Relaxed structures: Fm-3m K2O(110) on F-43m BeSe(110)

2 cells of K2O(110) on 3 of BeSe(110), with [001] along [1-1-2]; the film is strained by −0.3% and −0.3% in the plane and +0.4% along its normal. The learned potential PET-MAD placed the film on the substrate, for up to three pairs of terminations. DFT then relaxed up to 6 Å on each side of the interface, with the rest of the substrate held and the rest of the film rigid, and the same atoms of each slab alone.

The interface (30 Be, 36 K, 18 O and 30 Se atoms), relaxed in r2SCAN+rVV10:
114
Lattice="3.6455 5.1555 0 -7.291 5.1555 0 0 0 50.4" pbc="T T F"
Se 0.002 1.208 6.522
Se -3.643 6.363 6.522
Se 0.002 6.363 6.522
Be -1.821 2.209 7.069
Be -5.466 7.365 7.069
Be -1.821 7.365 7.069
Be 0.003 0.011 8.4
Be -3.643 5.167 8.4
Be 0.003 5.167 8.4
Se -5.467 3.871 8.462
Se -1.821 3.871 8.462
Se 1.824 3.871 8.462
Se 0.001 1.28 10.269
Be -1.821 2.573 10.291
Se -3.645 6.436 10.269
Se 0.001 6.436 10.269
Be -5.467 7.729 10.291
Be -1.821 7.729 10.291
Be 0 0 12.09
Se -5.468 3.867 12.09
Se -1.823 3.867 12.09
Se 1.823 3.867 12.09
Be -3.646 5.155 12.09
Be 0 5.155 12.09
Se 0 1.289 13.913
Be -1.823 2.578 13.913
Be 1.823 2.578 13.913
Se -3.646 6.444 13.913
Se 0 6.444 13.913
Be -1.823 7.733 13.913
Be 0 0 15.736
Se -5.468 3.867 15.736
Se -1.823 3.867 15.736
Se 1.823 3.867 15.736
Be -3.646 5.155 15.736
Be 0 5.155 15.736
Se 0 1.289 17.558
Be -1.823 2.578 17.558
Be 1.823 2.578 17.558
Se -3.646 6.444 17.558
Se 0 6.444 17.558
Be -1.823 7.733 17.558
Be -3.613 5.133 19.338
Be -3.657 10.286 19.334
Se -5.463 3.877 19.378
Se -1.807 3.86 19.386
Se 1.81 3.857 19.382
Be -0.017 5.208 19.441
Se -0.034 1.296 21.156
Be -1.907 2.549 21.206
Se -3.589 6.444 21.17
Be -5.469 7.683 21.175
Be -1.725 7.701 21.166
Se -0.007 6.402 21.295
Be -3.679 9.954 22.495
Be -3.559 4.844 22.608
Se 1.928 3.621 23.074
Se -5.457 3.95 23.115
Se -1.869 3.636 23.173
Be 0.114 3.996 24.271
K -1.134 6.625 24.887
K -5.709 6.397 25.51
O 0.173 4.173 25.698
K -4.128 9.047 25.963
K -2.6 4.104 26.132
O -3.308 6.6 26.233
O -6.915 5.428 27.932
K 1.147 5.543 27.903
K -0.426 2.781 28.018
K -2.181 7.894 28.154
O -3.154 2.867 28.287
K -4.254 5.441 28.329
K -4.127 9.377 30.233
O 0.464 4.168 30.295
K -2.242 4.189 30.363
K -0.437 6.746 30.422
K -5.96 6.808 30.4
O -3.226 6.79 30.427
O -3.189 2.915 32.597
K -0.455 2.915 32.597
O -6.835 5.493 32.597
K -4.101 5.493 32.597
K 1.367 5.493 32.597
K -2.278 8.07 32.597
K -2.278 4.204 34.845
O 0.456 4.204 34.845
K -5.924 6.782 34.845
O -3.189 6.782 34.845
K -0.455 6.782 34.845
K -4.101 9.359 34.845
O -3.189 2.915 37.092
K -0.455 2.915 37.092
O -6.835 5.493 37.092
K -4.101 5.493 37.092
K 1.367 5.493 37.092
K -2.278 8.07 37.092
K -2.278 4.204 39.339
O 0.456 4.204 39.339
K -5.924 6.782 39.339
O -3.189 6.782 39.339
K -0.455 6.782 39.339
K -4.101 9.359 39.339
K -0.462 2.901 41.558
K -4.108 5.479 41.558
K 1.372 5.502 41.559
K -2.273 8.08 41.559
O -3.194 2.913 41.695
O -6.839 5.491 41.695
O 0.457 4.199 43.615
O -3.189 6.776 43.615
K -2.223 4.271 43.894
K -0.5 6.711 43.891
K -5.869 6.849 43.894
K -4.146 9.289 43.891

The strained slab of Fm-3m K2O(110) alone (36 K and 18 O atoms), relaxed in r2SCAN+rVV10:
54
Lattice="3.6455 5.1555 0 -7.291 5.1555 0 0 0 32" pbc="T T F"
K -2.215 4.282 6.961
K -0.491 6.721 6.96
K -5.861 6.859 6.961
K -4.137 9.299 6.96
O 0.466 4.208 7.249
O -3.179 6.786 7.249
O -3.183 2.922 9.152
O -6.828 5.5 9.152
K -0.453 2.912 9.3
K -4.098 5.49 9.3
K 1.383 5.511 9.299
K -2.262 8.089 9.299
K -2.271 4.212 11.501
K -5.916 6.789 11.501
K -0.447 6.788 11.5
K -4.092 9.366 11.5
O 0.463 4.211 11.557
O -3.182 6.788 11.557
O -3.183 2.921 13.743
K -0.448 2.921 13.743
O -6.828 5.499 13.743
K -4.094 5.499 13.743
K 1.374 5.499 13.743
K -2.271 8.077 13.743
K -2.271 4.21 15.991
O 0.463 4.21 15.991
K -5.917 6.788 15.991
O -3.183 6.788 15.991
K -0.448 6.788 15.991
K -4.094 9.366 15.991
O -3.183 2.921 18.238
K -0.448 2.921 18.238
O -6.828 5.499 18.238
K -4.094 5.499 18.238
K 1.374 5.499 18.238
K -2.271 8.077 18.238
K -2.271 4.21 20.485
O 0.463 4.21 20.485
K -5.917 6.788 20.485
O -3.183 6.788 20.485
K -0.448 6.788 20.485
K -4.094 9.366 20.485
K -0.455 2.907 22.703
K -4.101 5.485 22.703
K 1.379 5.508 22.705
K -2.266 8.086 22.705
O -3.187 2.919 22.841
O -6.832 5.497 22.841
O 0.464 4.205 24.761
O -3.182 6.783 24.761
K -2.216 4.277 25.04
K -0.493 6.717 25.036
K -5.862 6.855 25.04
K -4.139 9.295 25.036
